Relaxed structures: In0.1875Al0.125Ga0.6875As/In0.6875Al0.125Ga0.1875As0.5P0.5 on GaAs(001)

Each layer is strained to the substrate's lattice, and an alloy is one quasirandom cell.

Bulk In0.6875Al0.125Ga0.1875As0.5P0.5, strained in its (001) plane (2 Al, 8 As, 3 Ga, 11 In and 8 P atoms), relaxed in r2SCAN+rVV10:
32
Lattice="7.9917 0 0 0 7.9917 0 0 0 12.0904" pbc="T T T"
In 4.049 4.045 0.831
In 7.929 4.009 0.781
In 7.985 7.98 0.831
Ga 4.018 7.93 0.884
P 2.087 7.886 2.268
P 5.917 7.904 2.288
As 1.986 4.077 2.385
P 5.997 4.087 2.403
Ga 6.006 6.032 3.729
In 2.044 1.906 3.827
In 5.965 1.966 3.767
Al 1.982 6.068 3.769
P 7.976 6.046 5.06
As 4.01 6.105 5.18
P 7.97 1.982 5.264
P 4.04 1.88 5.381
In 4.018 4.003 6.725
In 7.958 4.069 6.668
In 7.922 7.947 6.735
Al 4.07 7.982 6.771
As 2.088 0.007 8.163
As 1.98 3.976 8.282
P 5.904 7.904 8.27
As 5.995 4.089 8.386
In 5.999 1.919 9.832
In 2.031 6.028 9.813
Ga 5.952 6.082 9.773
In 1.989 1.95 9.883
As 7.881 6.026 11.238
P 7.974 1.974 11.392
As 4.098 6.104 11.358
As 4.012 1.881 11.511

A superlattice of the two layers (5 Al, 34 As, 22 Ga, 21 In and 14 P atoms), relaxed in r2SCAN:
96
Lattice="7.9917 0 0 0 7.9917 0 0 0 35.5729" pbc="T T T"
Ga 0.004 4.04 0.629
Ga 3.995 4 0.744
In 7.986 7.953 0.716
In 4.003 7.979 0.766
As 1.96 4.023 2.136
As 6.035 4.018 2.132
As 1.982 7.981 2.361
As 6.011 7.981 2.371
Ga 1.963 2.061 3.639
Ga 6.032 2.063 3.642
Ga 1.973 5.941 3.673
Ga 6.021 5.935 3.671
As 3.996 2.108 5.004
As 3.998 5.891 5.034
As 0.002 2.011 5.122
As 0 5.982 5.133
In 3.996 0.01 6.545
Ga 0.002 3.995 6.544
Ga 3.997 3.993 6.529
Al 0.001 0 6.564
As 2.002 3.984 7.948
As 5.994 3.993 7.949
As 6.087 0 8.093
As 1.903 7.989 8.094
Al 1.982 2.044 9.433
Ga 6.013 2.052 9.437
Ga 1.982 5.929 9.432
Ga 6.012 5.936 9.437
As 3.995 2.093 10.815
As 3.996 5.899 10.826
As 0.005 2.124 10.865
As 0.002 5.87 10.876
In 3.994 0.005 12.345
Ga 4 3.989 12.349
In 0.005 0.007 12.352
Ga 7.99 3.988 12.435
As 2.035 3.981 13.837
As 5.96 3.983 13.843
As 2.003 0.01 13.978
As 5.992 0.006 13.964
Ga 2.029 2.018 15.347
Ga 5.966 2.007 15.336
Ga 2.023 5.967 15.295
Ga 5.974 5.975 15.295
As 0.003 5.951 16.648
As 7.989 2.027 16.704
As 3.998 6.057 16.737
As 4.002 1.916 16.815
In 4.022 4.024 18.325
Ga 3.997 7.941 18.307
In 0.01 7.96 18.276
In 7.966 4.015 18.355
P 2.091 7.9 19.744
P 5.91 7.9 19.72
As 2.014 4.063 19.941
P 5.978 4.089 19.892
In 5.962 1.951 21.235
Ga 5.994 6.044 21.203
Al 1.991 6.087 21.262
In 2.044 1.885 21.351
P 7.97 6.054 22.542
As 4.012 6.118 22.678
P 7.954 1.98 22.76
P 4.054 1.879 22.88
In 4.017 4.008 24.224
In 7.953 4.075 24.162
In 7.916 7.947 24.232
Al 4.072 7.987 24.27
As 2.087 0.006 25.657
As 1.977 3.975 25.79
P 5.9 7.908 25.767
As 5.993 4.095 25.896
In 5.992 1.914 27.338
In 2.035 6.035 27.321
Ga 5.946 6.098 27.277
In 1.992 1.938 27.391
As 7.877 6.062 28.739
P 7.97 1.942 28.894
As 4.1 6.125 28.877
As 4.014 1.864 29.034
In 7.915 4.009 30.309
In 4.062 4.048 30.412
Ga 4.022 7.929 30.537
In 7.976 7.979 30.48
As 1.961 4.102 31.9
P 2.083 7.891 31.932
P 6.022 4.081 31.967
P 5.918 7.907 31.976
In 2.022 1.988 33.396
In 5.975 2.019 33.414
Al 1.964 6.012 33.374
Ga 6.028 5.974 33.358
P 7.99 5.938 34.732
As 3.997 5.905 34.764
P 0.007 2.069 34.908
P 3.994 2.087 34.96
